Relaxed surfaces of N4Ti6O4Tl (P21/m)

Miller indices refer to the conventional cell with roughly a = 5.2 Å, b = 6.0 Å, c = 23.1 Å, beta = 89.7°. A slab's termination, or an adsorbate's site, needn't be the most stable one. Unless it was free, the lattice is the bulk crystal's, which may come from another functional.

A (001) slab (16 N, 16 O, 24 Ti and 4 Tl atoms), relaxed in RPBE with the first 27 atoms held:
60
Lattice="5.2242 0 0 0 6.0364 0 0 0 38.5288" pbc="T T F"
Tl 5.189 4.527 6.499
O 1.701 1.509 8.53
O 4.33 3.043 8.483
O 1.67 4.527 8.48
O 4.33 6.012 8.483
Ti 3.428 1.509 9.53
Ti 0.841 0.016 9.565
Ti 0.841 3.002 9.565
Ti 3.435 4.527 9.561
N 2.571 0 10.782
N 5.197 1.509 10.791
N 2.571 3.018 10.782
N 5.169 4.527 10.774
Ti 1.685 1.509 12.039
Ti 4.309 3.026 12.013
Ti 1.703 4.527 11.963
Ti 4.309 6.029 12.013
O 0.83 0.004 13.08
O 3.442 1.509 13.068
O 0.83 3.015 13.08
O 3.443 4.527 13.07
Tl 1.98 4.527 15.399
Tl 4.867 1.509 15.465
O 3.422 1.509 17.919
O 0.808 3.023 17.915
O 3.42 4.527 17.922
O 0.808 6.031 17.915
Ti 5.168 4.527 18.948
Ti 2.55 0.006 18.96
Ti 5.161 1.509 19
Ti 2.55 3.012 18.96
N 1.686 1.509 20.186
N 4.291 3.023 20.185
N 1.677 4.527 20.18
N 4.291 6.032 20.185
Ti 0.809 0.001 21.419
Ti 3.423 1.509 21.42
Ti 0.809 3.017 21.419
Ti 3.42 4.527 21.412
N 5.163 1.509 22.665
N 2.553 3.021 22.663
N 5.163 4.527 22.66
N 2.553 6.033 22.663
Ti 1.684 1.509 23.896
Ti 4.298 3.02 23.91
Ti 1.674 4.527 23.921
Ti 4.298 6.035 23.91
N 3.423 1.509 25.136
N 0.805 3.025 25.145
N 3.437 4.527 25.145
N 0.805 6.03 25.145
Ti 5.19 1.509 26.333
Ti 2.54 3.035 26.337
Ti 2.54 6.019 26.337
Ti 5.163 4.527 26.411
O 4.278 0.028 27.426
O 1.717 1.509 27.425
O 4.278 2.99 27.426
O 1.681 4.527 27.38
Tl 3.42 1.509 29.406

A (001) slab (16 N, 16 O, 24 Ti and 4 Tl atoms), relaxed in RPBE with the first 33 atoms held:
60
Lattice="5.2242 0 0 0 6.0364 0 0 0 38.5288" pbc="T T F"
Tl 3.412 1.509 6.619
O 4.276 0.028 8.603
O 1.71 1.509 8.601
O 4.276 2.991 8.603
O 1.677 4.527 8.649
Ti 5.164 4.527 9.639
Ti 5.179 1.509 9.685
Ti 2.538 3.037 9.686
Ti 2.538 6.017 9.686
N 0.809 0.004 10.886
N 3.424 1.509 10.881
N 0.809 3.014 10.886
N 3.414 4.527 10.888
Ti 1.675 1.509 12.116
Ti 4.291 3.019 12.121
Ti 1.685 4.527 12.123
Ti 4.291 6.036 12.121
N 2.55 0 13.365
N 5.16 1.509 13.365
N 2.55 3.018 13.365
N 5.165 4.527 13.365
Ti 0.809 0.001 14.609
Ti 3.415 1.509 14.607
Ti 0.809 3.018 14.609
Ti 3.425 4.527 14.614
N 1.686 1.509 15.842
N 4.291 3.022 15.844
N 1.676 4.527 15.849
N 4.291 6.032 15.844
Ti 5.167 1.509 17.027
Ti 2.55 0.008 17.067
Ti 2.55 3.01 17.067
Ti 5.163 4.527 17.084
O 3.422 1.509 18.106
O 0.81 3.024 18.113
O 3.418 4.527 18.108
O 0.81 6.031 18.113
Tl 4.854 1.509 20.612
Tl 1.968 4.527 20.592
O 0.778 0.008 22.961
O 3.401 1.509 22.963
O 0.778 3.01 22.961
O 3.383 4.527 22.976
Ti 1.681 1.509 24.016
Ti 4.263 3.03 24.028
Ti 4.263 6.024 24.028
Ti 1.627 4.527 24.051
N 2.526 0.014 25.26
N 5.122 1.509 25.258
N 2.526 3.005 25.26
N 5.13 4.527 25.254
Ti 0.786 0.006 26.469
Ti 3.37 1.509 26.546
Ti 0.786 3.012 26.469
Ti 3.382 4.527 26.453
O 1.653 1.509 27.51
O 4.279 3.037 27.557
O 1.612 4.527 27.556
O 4.279 6.017 27.557
Tl 5.128 4.527 29.536

A (001) slab with CO added as an adsorbate (1 C, 32 N, 33 O, 48 Ti and 8 Tl atoms), relaxed in RPBE with the first 54 atoms held:
122
Lattice="5.2242 6.0364 0 -5.2242 6.0364 0 0 0 38.5288" pbc="T T F"
Tl -0.035 4.527 6.499
Tl -0.035 10.564 6.499
O -0.894 3.043 8.483
O -3.555 4.527 8.48
O 1.67 4.527 8.48
O -0.894 6.012 8.483
O 4.33 6.012 8.483
O -3.523 7.545 8.53
O 1.701 7.545 8.53
O -0.894 9.079 8.483
Ti -1.796 7.545 9.53
Ti 3.428 7.545 9.53
Ti 0.841 3.002 9.565
Ti -1.789 4.527 9.561
Ti 3.435 4.527 9.561
Ti -4.383 6.052 9.565
Ti 0.841 6.052 9.565
Ti 0.841 9.039 9.565
N -0.027 1.509 10.791
N 2.571 3.018 10.782
N -0.056 4.527 10.774
N -2.654 6.036 10.782
N 2.571 6.036 10.782
N -0.027 7.545 10.791
N 2.571 9.055 10.782
N -0.056 10.564 10.774
Ti -0.915 3.026 12.013
Ti -3.521 4.527 11.963
Ti 1.703 4.527 11.963
Ti -0.915 6.029 12.013
Ti 4.309 6.029 12.013
Ti -3.539 7.545 12.039
Ti 1.685 7.545 12.039
Ti -0.915 9.062 12.013
O 0.83 3.015 13.08
O -1.781 4.527 13.07
O 3.443 4.527 13.07
O -4.394 6.04 13.08
O 0.83 6.04 13.08
O -1.782 7.545 13.068
O 3.442 7.545 13.068
O 0.83 9.051 13.08
Tl -3.244 4.527 15.399
Tl 1.98 4.527 15.399
Tl -0.358 1.509 15.465
Tl -0.358 7.545 15.465
O 0.808 3.023 17.915
O -1.804 4.527 17.922
O 3.42 4.527 17.922
O -4.416 6.031 17.915
O 0.808 6.031 17.915
O -1.802 7.545 17.919
O 3.422 7.545 17.919
O 0.808 9.059 17.915
Ti -0.056 4.527 18.947
Ti -0.056 10.564 18.947
Ti -0.065 1.509 18.999
Ti 2.549 3.012 18.96
Ti -2.675 6.042 18.96
Ti 2.549 6.042 18.96
Ti -0.065 7.546 18.999
Ti 2.549 9.049 18.96
N -0.933 3.023 20.185
N -3.547 4.527 20.18
N 1.678 4.527 20.18
N -0.933 6.032 20.185
N 4.291 6.032 20.185
N -3.537 7.546 20.186
N 1.688 7.545 20.186
N -0.933 9.059 20.185
Ti 0.81 3.017 21.419
Ti -1.804 4.527 21.411
Ti 3.421 4.527 21.411
Ti -4.414 6.037 21.419
Ti 0.81 6.037 21.419
Ti -1.8 7.546 21.421
Ti 3.424 7.545 21.421
Ti 0.81 9.053 21.419
N -0.059 1.509 22.664
N 2.554 3.021 22.663
N -0.06 4.527 22.66
N -2.67 6.033 22.663
N 2.554 6.033 22.663
N -0.059 7.546 22.664
N 2.554 9.058 22.663
N -0.06 10.564 22.66
Ti -0.924 3.019 23.91
Ti -3.547 4.527 23.92
Ti 1.677 4.527 23.92
Ti -0.924 6.035 23.91
Ti 4.299 6.034 23.91
Ti -3.54 7.545 23.894
Ti 1.685 7.546 23.894
Ti -0.925 9.057 23.91
N 0.807 3.024 25.144
N -1.785 4.527 25.145
N 3.439 4.527 25.144
N -4.417 6.03 25.145
N 0.807 6.03 25.144
N -1.799 7.545 25.135
N 3.425 7.545 25.135
N 0.807 9.061 25.145
Ti -0.028 1.511 26.336
Ti 2.544 3.036 26.336
Ti -2.679 6.019 26.338
Ti 2.544 6.019 26.336
Ti -0.028 7.544 26.336
Ti 2.545 9.072 26.338
Ti -0.061 4.527 26.411
Ti -0.059 10.564 26.413
O -0.942 2.99 27.425
O -3.541 4.527 27.378
O 1.683 4.527 27.378
O -0.942 6.065 27.425
O 4.282 6.064 27.426
O -3.506 7.547 27.426
O 1.718 7.544 27.426
O -0.943 9.027 27.426
Tl 3.415 7.535 29.412
Tl -1.809 7.556 29.412
O 0.143 4.527 31.899
C 1.283 4.527 31.861

A (001) slab with CO added as an adsorbate (1 C, 32 N, 33 O, 48 Ti and 8 Tl atoms), relaxed in RPBE with the first 66 atoms held:
122
Lattice="5.2242 6.0364 0 -5.2242 6.0364 0 0 0 38.5288" pbc="T T F"
Tl -1.812 7.545 6.619
Tl 3.412 7.545 6.619
O -0.949 2.991 8.603
O -3.547 4.527 8.649
O 1.677 4.527 8.649
O -0.949 6.064 8.603
O 4.276 6.064 8.603
O -3.514 7.545 8.601
O 1.71 7.545 8.601
O -0.949 9.027 8.603
Ti -0.061 4.527 9.639
Ti -0.061 10.564 9.639
Ti -0.045 1.509 9.685
Ti 2.538 3.037 9.686
Ti -2.686 6.017 9.686
Ti 2.538 6.017 9.686
Ti -0.045 7.545 9.685
Ti 2.538 9.074 9.686
N 0.809 3.014 10.886
N -1.81 4.527 10.888
N 3.414 4.527 10.888
N -4.415 6.04 10.886
N 0.809 6.04 10.886
N -1.8 7.545 10.881
N 3.424 7.545 10.881
N 0.809 9.05 10.886
Ti -0.934 3.019 12.121
Ti -3.539 4.527 12.123
Ti 1.685 4.527 12.123
Ti -0.934 6.036 12.121
Ti 4.291 6.036 12.121
Ti -3.549 7.545 12.116
Ti 1.675 7.545 12.116
Ti -0.934 9.055 12.121
N -0.065 1.509 13.365
N 2.55 3.018 13.365
N -0.06 4.527 13.365
N -2.674 6.036 13.365
N 2.55 6.036 13.365
N -0.065 7.545 13.365
N 2.55 9.055 13.365
N -0.06 10.564 13.365
Ti 0.809 3.018 14.609
Ti -1.8 4.527 14.614
Ti 3.425 4.527 14.614
Ti -4.415 6.037 14.609
Ti 0.809 6.037 14.609
Ti -1.81 7.545 14.607
Ti 3.415 7.545 14.607
Ti 0.809 9.054 14.609
N -0.933 3.022 15.844
N -3.548 4.527 15.849
N 1.676 4.527 15.849
N -0.933 6.032 15.844
N 4.291 6.032 15.844
N -3.538 7.545 15.842
N 1.686 7.545 15.842
N -0.933 9.059 15.844
Ti -0.057 1.509 17.027
Ti -0.057 7.545 17.027
Ti 2.55 3.01 17.067
Ti -0.061 4.527 17.084
Ti -2.674 6.044 17.067
Ti 2.55 6.044 17.067
Ti 2.55 9.047 17.067
Ti -0.061 10.564 17.084
O 0.808 3.021 18.112
O -1.803 4.528 18.103
O 3.421 4.528 18.103
O -4.416 6.034 18.113
O 0.808 6.034 18.113
O -1.8 7.545 18.111
O 3.424 7.545 18.111
O 0.808 9.057 18.111
Tl -0.318 1.479 20.537
Tl -0.32 7.515 20.537
Tl -3.19 4.497 20.673
Tl 2.035 4.5 20.673
O 0.909 2.914 22.973
O -1.706 4.45 22.974
O 3.518 4.45 22.974
O -4.311 5.965 22.961
O 0.913 5.965 22.961
O -1.706 7.444 22.98
O 3.518 7.444 22.98
O 0.91 8.951 22.973
Ti -0.87 2.967 24.029
Ti -0.79 5.938 24.038
Ti 4.435 5.937 24.039
Ti -3.421 7.482 23.984
Ti 1.803 7.482 23.983
Ti -0.87 9.004 24.029
Ti -3.463 4.443 24.093
Ti 1.761 4.442 24.094
N 0.038 1.406 25.252
N 0.021 4.458 25.263
N -2.587 5.958 25.281
N 2.638 5.958 25.281
N 0.038 7.443 25.252
N -2.55 8.949 25.26
N 2.674 8.95 25.26
N 0.021 10.494 25.263
Ti 0.908 2.933 26.38
Ti 0.909 8.97 26.38
Ti -1.672 4.413 26.503
Ti 3.552 4.413 26.503
Ti -1.74 7.448 26.537
Ti 3.485 7.447 26.537
Ti -4.335 5.911 26.555
Ti 0.89 5.912 26.557
O -0.823 5.969 27.526
O 4.403 5.968 27.528
O -0.821 2.915 27.567
O -3.462 4.426 27.556
O 1.762 4.426 27.557
O -3.456 7.467 27.558
O 1.767 7.467 27.557
O -0.821 8.951 27.566
Tl 0.894 2.904 29.555
Tl 0.887 8.948 29.559
C 3.548 5.467 31.809
O 3.485 6.604 31.871

A (001) slab (32 N, 32 O, 48 Ti and 8 Tl atoms), relaxed in RPBE with the first 66 atoms held:
120
Lattice="5.2242 6.0364 0 -5.2242 6.0364 0 0 0 38.5288" pbc="T T F"
Tl -1.812 7.545 6.619
Tl 3.412 7.545 6.619
O -0.949 2.991 8.603
O -3.547 4.527 8.649
O 1.677 4.527 8.649
O -0.949 6.064 8.603
O 4.276 6.064 8.603
O -3.514 7.545 8.601
O 1.71 7.545 8.601
O -0.949 9.027 8.603
Ti -0.061 4.527 9.639
Ti -0.061 10.564 9.639
Ti -0.045 1.509 9.685
Ti 2.538 3.037 9.686
Ti -2.686 6.017 9.686
Ti 2.538 6.017 9.686
Ti -0.045 7.545 9.685
Ti 2.538 9.074 9.686
N 0.809 3.014 10.886
N -1.81 4.527 10.888
N 3.414 4.527 10.888
N -4.415 6.04 10.886
N 0.809 6.04 10.886
N -1.8 7.545 10.881
N 3.424 7.545 10.881
N 0.809 9.05 10.886
Ti -0.934 3.019 12.121
Ti -3.539 4.527 12.123
Ti 1.685 4.527 12.123
Ti -0.934 6.036 12.121
Ti 4.291 6.036 12.121
Ti -3.549 7.545 12.116
Ti 1.675 7.545 12.116
Ti -0.934 9.055 12.121
N -0.065 1.509 13.365
N 2.55 3.018 13.365
N -0.06 4.527 13.365
N -2.674 6.036 13.365
N 2.55 6.036 13.365
N -0.065 7.545 13.365
N 2.55 9.055 13.365
N -0.06 10.564 13.365
Ti 0.809 3.018 14.609
Ti -1.8 4.527 14.614
Ti 3.425 4.527 14.614
Ti -4.415 6.037 14.609
Ti 0.809 6.037 14.609
Ti -1.81 7.545 14.607
Ti 3.415 7.545 14.607
Ti 0.809 9.054 14.609
N -0.933 3.022 15.844
N -3.548 4.527 15.849
N 1.676 4.527 15.849
N -0.933 6.032 15.844
N 4.291 6.032 15.844
N -3.538 7.545 15.842
N 1.686 7.545 15.842
N -0.933 9.059 15.844
Ti -0.057 1.509 17.027
Ti -0.057 7.545 17.027
Ti 2.55 3.01 17.067
Ti -0.061 4.527 17.084
Ti -2.674 6.044 17.067
Ti 2.55 6.044 17.067
Ti 2.55 9.047 17.067
Ti -0.061 10.564 17.084
O 0.808 3.021 18.112
O -1.803 4.528 18.103
O 3.421 4.528 18.103
O -4.416 6.034 18.113
O 0.808 6.034 18.113
O -1.8 7.545 18.111
O 3.424 7.545 18.111
O 0.808 9.057 18.111
Tl -0.318 1.479 20.537
Tl -0.32 7.515 20.537
Tl -3.19 4.497 20.673
Tl 2.035 4.5 20.673
O 0.909 2.914 22.973
O -1.706 4.45 22.974
O 3.518 4.45 22.974
O -4.311 5.965 22.961
O 0.913 5.965 22.961
O -1.706 7.444 22.98
O 3.518 7.444 22.98
O 0.91 8.951 22.973
Ti -0.87 2.967 24.029
Ti -0.79 5.938 24.038
Ti 4.435 5.937 24.039
Ti -3.421 7.482 23.984
Ti 1.803 7.482 23.983
Ti -0.87 9.004 24.029
Ti -3.463 4.443 24.093
Ti 1.761 4.442 24.094
N 0.038 1.406 25.252
N 0.021 4.458 25.263
N -2.587 5.958 25.281
N 2.638 5.958 25.281
N 0.038 7.443 25.252
N -2.55 8.949 25.26
N 2.674 8.95 25.26
N 0.021 10.494 25.263
Ti 0.908 2.933 26.38
Ti 0.909 8.97 26.38
Ti -1.672 4.413 26.503
Ti 3.552 4.413 26.503
Ti -1.74 7.448 26.537
Ti 3.485 7.447 26.537
Ti -4.335 5.911 26.555
Ti 0.89 5.912 26.557
O -0.823 5.969 27.526
O 4.403 5.968 27.528
O -0.821 2.915 27.567
O -3.462 4.426 27.556
O 1.762 4.426 27.557
O -3.456 7.467 27.558
O 1.767 7.467 27.557
O -0.821 8.951 27.566
Tl 0.894 2.904 29.555
Tl 0.887 8.948 29.559
